Relaxed structures from a DFT study of gaseous WHCl3; name: trichlorohydridotungsten

They can include metastable forms and fragments. An ion may have rearranged or come apart. Learned potentials proposed many of the starting structures.

The neutral form of WHCl3 (3 Cl, 1 H and 1 W atoms, triplet), relaxed in ωB97X-D3(BJ):
5
pbc="F F F"
W -0.054 0.064 0.055
H 0.845 -1.005 -0.858
Cl 1.134 1.938 -0.263
Cl 0.102 -0.914 2.066
Cl -2.027 -0.084 -1

The cation of WHCl3 (3 Cl, 1 H and 1 W atoms, charge +1, doublet), relaxed in ωB97X-D3(BJ):
5
pbc="F F F"
W -0.107 0.019 0.078
H 0.828 -1.003 -0.844
Cl 0.97 1.901 -0.136
Cl 0.221 -0.89 2.012
Cl -1.913 -0.027 -1.11

The anion of WHCl3 (3 Cl, 1 H and 1 W atoms, charge -1, quartet), relaxed in ωB97X-D3(BJ):
5
pbc="F F F"
W -0.014 -0.016 0.146
H 0.822 -1.283 -0.632
Cl 0.925 2.008 -0.638
Cl 0.247 -1.08 2.232
Cl -1.981 0.372 -1.108
